Relaxed structures: P6/mmm VB2(10-11) on I41/amd TiO2(101)

7 cells of VB2(10-11) on 4 of TiO2(101), with [10-1-2] along [13-1]; the film is strained by −2.2% and −4.4% in the plane and +1.5% along its normal. The learned potential PET-MAD placed the film on the substrate, for up to three pairs of terminations. DFT then relaxed up to 6 Å on each side of the interface, with the rest of the substrate held and the rest of the film rigid, and the same atoms of each slab alone.

The interface (84 B, 96 O, 48 Ti and 42 V atoms), relaxed in r2SCAN+rVV10:
270
Lattice="-5.678 5.1208 0 -9.4633 -5.1208 0 0 0 46.08" pbc="T T F"
O -9.468 -4.171 7.028
O -11.36 0.949 7.028
O -7.575 0.949 7.028
O -3.79 0.949 7.028
O -11.358 -2.058 7.661
O -7.573 -2.058 7.661
O -9.466 3.062 7.661
O -5.68 3.062 7.661
Ti -9.467 -2.56 7.883
Ti -5.682 -2.56 7.883
Ti -7.574 2.561 7.883
Ti -3.789 2.561 7.883
O -13.252 -0.605 8.432
O -9.466 -0.605 8.432
O -5.681 -0.605 8.432
O -1.896 -0.605 8.432
Ti -11.365 -0.228 8.45
Ti -7.579 -0.228 8.45
Ti -3.794 -0.228 8.45
Ti -5.687 4.893 8.45
O -9.465 -3.495 9.392
O -11.358 1.625 9.392
O -7.572 1.625 9.392
O -3.787 1.625 9.392
O -11.357 -0.619 10.489
O -7.572 -0.619 10.489
O -3.787 -0.619 10.489
O -5.679 4.502 10.489
Ti -9.459 -3.983 11.286
Ti -11.352 1.137 11.286
Ti -7.566 1.138 11.286
Ti -3.781 1.138 11.286
O -7.571 -3.581 11.412
O -9.463 1.54 11.412
O -5.678 1.54 11.412
O -1.893 1.54 11.412
O -9.463 -2.102 11.968
O -5.678 -2.102 11.968
O -7.571 3.019 11.968
O -3.785 3.019 11.968
Ti -11.356 -1.735 12.114
Ti -7.571 -1.735 12.114
Ti -3.785 -1.735 12.114
Ti -5.678 3.386 12.114
O -9.463 -5.012 12.847
O -11.356 0.108 12.847
O -7.571 0.108 12.847
O -3.785 0.108 12.847
O -11.356 -2.068 14.018
O -7.571 -2.068 14.018
O -9.463 3.053 14.018
O -5.678 3.053 14.018
Ti -11.356 -0.224 14.752
Ti -7.571 -0.224 14.752
Ti -3.785 -0.224 14.752
Ti -5.678 4.897 14.752
O -13.249 0.143 14.898
O -9.463 0.143 14.898
O -5.678 0.143 14.898
O -1.893 0.143 14.898
O -9.463 -3.501 15.485
O -11.356 1.62 15.485
O -7.571 1.62 15.485
O -3.785 1.62 15.485
Ti -11.356 -3.134 15.631
Ti -7.571 -3.134 15.631
Ti -9.463 1.987 15.631
Ti -5.678 1.987 15.631
O -11.356 -1.291 16.364
O -7.571 -1.291 16.364
O -3.785 -1.291 16.364
O -5.678 3.83 16.364
O -7.571 -3.467 17.536
O -9.463 1.654 17.536
O -5.678 1.654 17.536
O -1.893 1.654 17.536
Ti -11.356 -1.623 18.269
Ti -7.571 -1.623 18.269
Ti -3.785 -1.623 18.269
Ti -5.678 3.498 18.269
O -13.249 -1.256 18.415
O -9.463 -1.256 18.415
O -5.678 -1.256 18.415
O -7.571 3.865 18.415
O -9.463 -4.9 19.002
O -11.356 0.221 19.002
O -7.571 0.22 19.002
O -3.785 0.22 19.002
Ti -13.249 0.588 19.148
Ti -9.463 0.588 19.148
Ti -5.678 0.588 19.148
Ti -1.893 0.588 19.148
O -11.356 -2.69 19.882
O -7.571 -2.69 19.882
O -9.463 2.431 19.882
O -5.678 2.431 19.882
O -13.249 0.255 21.053
O -9.463 0.255 21.053
O -5.678 0.255 21.053
O -1.893 0.255 21.053
Ti -11.356 -3.022 21.786
Ti -7.571 -3.022 21.786
Ti -9.463 2.099 21.786
Ti -5.678 2.099 21.786
O -9.465 -2.674 21.915
O -5.671 -2.666 21.96
O -3.798 2.444 21.952
O -7.568 2.472 21.993
O -11.376 -1.19 22.5
O -7.56 -1.192 22.545
O -3.776 -1.169 22.541
O -5.693 3.937 22.544
Ti -5.686 -0.832 22.63
Ti -1.897 -0.82 22.61
Ti -13.254 -0.819 22.651
Ti -9.471 -0.84 22.655
O -7.626 -4.113 23.404
O -9.433 0.994 23.381
O -5.625 1.002 23.419
O -1.869 1.095 23.435
O -9.555 -1.271 24.532
O -13.28 -1.193 24.598
O -5.634 -1.192 24.623
O -7.594 4.067 24.649
Ti -9.535 0.425 25.237
Ti -5.599 0.616 25.233
Ti -1.844 0.781 25.201
Ti -13.265 0.661 25.27
O -11.364 1.079 25.297
O -7.57 0.781 25.413
O -9.499 -4.193 25.631
O -3.736 0.931 25.59
Ti -7.625 2.612 25.814
O -5.697 2.421 25.894
O -9.459 2.425 26.013
O -7.58 -2.655 26.052
Ti -5.685 -2.341 26.114
Ti -3.817 2.844 26.198
O -11.421 -2.745 26.511
Ti -9.46 -2.361 26.696
O -9.709 -0.498 26.875
O -12.787 -0.373 26.886
O -5.641 -0.424 27.295
O -7.416 3.351 27.529
B -12.155 -0.41 28.193
B -6.358 0.304 28.325
B -10.041 -4.165 28.543
B -2.584 -1.119 28.457
B -10.085 1.764 28.535
B -4.422 2.492 28.484
B -8.139 -1.947 28.595
V -11.722 -2.625 28.828
V -9.867 -0.432 28.831
V -7.968 -4.115 28.999
V -6.032 -1.879 28.95
V -4.177 0.27 28.962
B -11.496 1.006 28.96
V -7.931 1.769 28.994
V -6.069 3.932 29.01
B -9.569 -2.641 29.063
B -3.882 -1.912 29.133
B -7.688 -0.416 29.069
B -2.014 0.325 29.053
B -5.769 1.72 29.09
B -13.348 -1.182 29.166
B -10.371 -1.908 30.444
B -6.549 -3.426 30.468
B -4.673 -1.192 30.495
B -14.115 -0.471 30.53
B -8.465 0.252 30.473
B -2.775 1.009 30.46
B -6.556 2.443 30.491
V -10.078 -4.123 30.831
V -8.197 -1.943 30.821
V -10.085 1.715 30.845
V -4.389 2.451 30.83
V -2.514 -1.19 30.867
V -11.966 -0.474 30.891
V -6.307 0.26 30.866
B -7.907 -4.129 31.192
B -11.705 -2.661 31.156
B -6.034 -1.942 31.159
B -9.817 -0.468 31.163
B -4.131 0.266 31.172
B -7.923 1.721 31.174
B -6.03 3.918 31.18
B -8.731 -3.394 32.482
B -12.51 -1.94 32.482
B -6.836 -1.209 32.478
B -1.158 -0.47 32.483
B -10.614 0.255 32.489
B -4.941 0.99 32.479
B -8.73 2.456 32.477
V -6.566 -3.4 32.838
V -10.346 -1.942 32.834
V -4.668 -1.211 32.83
V -14.133 -0.47 32.844
V -8.452 0.254 32.842
V -2.773 0.991 32.84
V -6.561 2.443 32.826
B -10.079 -4.134 33.155
B -8.187 -1.94 33.155
B -2.509 -1.208 33.155
B -11.972 -0.477 33.155
B -6.294 0.255 33.155
B -10.079 1.718 33.155
B -4.402 2.45 33.155
B -10.88 -3.408 34.474
B -5.202 -2.676 34.474
B -8.987 -1.213 34.474
B -3.309 -0.482 34.474
B -12.773 0.25 34.474
B -7.095 0.981 34.474
B -5.202 3.176 34.474
V -8.717 -3.409 34.809
V -12.502 -1.946 34.809
V -6.824 -1.215 34.809
V -1.146 -0.483 34.809
V -10.61 0.248 34.809
V -4.931 0.98 34.809
V -8.717 2.443 34.809
B -6.551 -3.415 35.138
B -10.337 -1.952 35.138
B -4.659 -1.221 35.138
B -14.122 -0.489 35.138
B -8.444 0.242 35.138
B -2.766 0.974 35.138
B -6.552 2.437 35.138
B -9.244 -4.884 36.458
B -7.351 -2.69 36.458
B -11.136 -1.227 36.458
B -5.458 -0.495 36.458
B -9.244 0.968 36.458
B -3.566 1.7 36.458
B -7.351 3.163 36.458
V -10.867 -3.422 36.75
V -5.189 -2.69 36.75
V -8.975 -1.227 36.75
V -3.297 -0.496 36.75
V -12.76 0.236 36.75
V -7.082 0.968 36.75
V -5.189 3.162 36.75
B -8.713 -3.417 37.132
B -12.499 -1.954 37.132
B -6.821 -1.222 37.132
B -1.143 -0.491 37.132
B -10.606 0.241 37.132
B -4.928 0.972 37.132
B -8.713 2.435 37.132
V -9.183 -4.937 38.638
B -9.456 -2.743 38.642
V -7.291 -2.742 38.638
B -3.778 -2.012 38.642
B -13.241 -1.28 38.642
V -11.076 -1.279 38.638
B -7.563 -0.549 38.642
V -5.398 -0.548 38.638
B -1.885 0.183 38.642
B -11.349 0.914 38.642
V -9.183 0.916 38.638
B -5.671 1.646 38.642
V -3.505 1.647 38.638
V -7.291 3.11 38.638
B -10.867 -3.431 39.111
B -5.189 -2.7 39.111
B -8.974 -1.236 39.111
B -3.296 -0.505 39.111
B -12.759 0.227 39.111
B -7.081 0.958 39.111
B -5.189 3.153 39.111

The strained slab of P6/mmm VB2(10-11) alone (84 B and 42 V atoms), relaxed in r2SCAN+rVV10:
126
Lattice="-5.678 5.1208 0 -9.4633 -5.1208 0 0 0 24" pbc="T T F"
B -10.083 -4.151 6.717
B -8.19 -1.956 6.717
B -2.512 -1.224 6.717
B -11.975 -0.493 6.717
B -6.297 0.239 6.717
B -10.083 1.702 6.717
B -4.405 2.433 6.717
B -9.608 -2.636 7.126
B -3.93 -1.905 7.126
B -13.393 -1.173 7.125
B -7.715 -0.441 7.125
B -2.037 0.29 7.126
B -11.501 1.022 7.126
B -5.823 1.753 7.126
V -7.979 -4.109 7.164
V -11.764 -2.646 7.164
V -6.086 -1.914 7.164
V -9.871 -0.451 7.164
V -4.193 0.28 7.164
V -7.979 1.744 7.164
V -6.086 3.938 7.164
B -6.558 -3.431 8.664
B -10.343 -1.968 8.664
B -4.665 -1.236 8.664
B -14.128 -0.505 8.664
B -8.45 0.227 8.664
B -2.772 0.959 8.664
B -6.557 2.422 8.664
V -10.087 -4.154 9.04
V -8.195 -1.959 9.04
V -2.517 -1.228 9.04
V -11.98 -0.496 9.04
V -6.302 0.235 9.04
V -10.087 1.698 9.04
V -4.409 2.43 9.04
B -7.925 -4.153 9.35
B -11.71 -2.69 9.35
B -6.032 -1.959 9.35
B -9.818 -0.496 9.35
B -4.14 0.236 9.35
B -7.925 1.699 9.35
B -6.033 3.894 9.35
B -8.733 -3.423 10.662
B -12.518 -1.96 10.662
B -6.84 -1.228 10.662
B -1.162 -0.496 10.662
B -10.626 0.235 10.662
B -4.948 0.967 10.662
B -8.733 2.43 10.662
V -6.57 -3.422 11.016
V -10.355 -1.959 11.016
V -4.677 -1.228 11.016
V -14.14 -0.496 11.016
V -8.462 0.236 11.016
V -2.784 0.967 11.016
V -6.57 2.43 11.016
B -10.086 -4.157 11.336
B -8.194 -1.962 11.336
B -2.516 -1.23 11.336
B -11.979 -0.499 11.336
B -6.301 0.233 11.336
B -10.086 1.696 11.336
B -4.408 2.427 11.336
B -10.887 -3.43 12.655
B -5.209 -2.698 12.655
B -8.994 -1.235 12.655
B -3.316 -0.504 12.655
B -12.779 0.228 12.655
B -7.101 0.959 12.655
B -5.209 3.154 12.655
V -8.723 -3.431 12.989
V -12.509 -1.968 12.989
V -6.831 -1.237 12.989
V -1.153 -0.505 12.989
V -10.616 0.226 12.989
V -4.938 0.958 12.989
V -8.723 2.421 12.989
B -6.558 -3.437 13.319
B -10.344 -1.974 13.319
B -4.665 -1.243 13.319
B -14.129 -0.511 13.319
B -8.451 0.22 13.319
B -2.773 0.952 13.319
B -6.558 2.415 13.319
B -9.25 -4.906 14.638
B -7.358 -2.712 14.638
B -11.143 -1.249 14.638
B -5.465 -0.517 14.638
B -9.25 0.946 14.638
B -3.572 1.678 14.638
B -7.358 3.141 14.638
V -10.874 -3.444 14.931
V -5.196 -2.712 14.931
V -8.982 -1.249 14.931
V -3.304 -0.518 14.931
V -12.767 0.214 14.931
V -7.089 0.945 14.931
V -5.196 3.14 14.931
B -8.72 -3.439 15.312
B -12.505 -1.976 15.312
B -6.827 -1.244 15.312
B -1.149 -0.513 15.312
B -10.613 0.219 15.312
B -4.935 0.95 15.312
B -8.72 2.413 15.312
V -9.19 -4.959 16.819
B -9.463 -2.766 16.822
V -7.297 -2.764 16.819
B -3.785 -2.034 16.822
B -13.248 -1.302 16.822
V -11.083 -1.301 16.819
B -7.57 -0.571 16.822
V -5.405 -0.57 16.819
B -1.892 0.161 16.822
B -11.355 0.892 16.822
V -9.19 0.893 16.819
B -5.677 1.624 16.822
V -3.512 1.625 16.819
V -7.297 3.088 16.819
B -10.873 -3.453 17.292
B -5.196 -2.722 17.292
B -8.981 -1.258 17.292
B -3.303 -0.527 17.292
B -12.766 0.205 17.292
B -7.088 0.936 17.292
B -5.196 3.131 17.292
